Relaxed structures: YV4Cu3O12

In YV4Cu3O12, every Y atom was replaced by In or Lu. Each began in the structure of YV4Cu3O12, and the atoms and the lattice relaxed within its symmetry.

YV4Cu3O12 (Im-3), spin-polarized, relaxed in PBEsol (doubtful):
{"group": "Im-3", "cell": {"a": 7.241}, "sites": [["Cu", "6b", 0, 0, 0.5], ["O", "24g", 0, 0.2955, 0.1817], ["V", "8c", 0.25, 0.25, 0.25], ["Y", "2a", 0, 0, 0]]}

InV4Cu3O12 (Im-3), spin-polarized, relaxed in PBEsol:
{"group": "Im-3", "cell": {"a": 7.24}, "sites": [["Cu", "6b", 0, 0, 0.5], ["In", "2a", 0, 0, 0], ["O", "24g", 0, 0.298, 0.1821], ["V", "8c", 0.25, 0.25, 0.25]]}

LuV4Cu3O12 (Im-3), spin-polarized, relaxed in PBEsol (doubtful):
{"group": "Im-3", "cell": {"a": 7.229}, "sites": [["Cu", "6b", 0, 0, 0.5], ["Lu", "2a", 0, 0, 0], ["O", "24g", 0, 0.2949, 0.1808], ["V", "8c", 0.25, 0.25, 0.25]]}
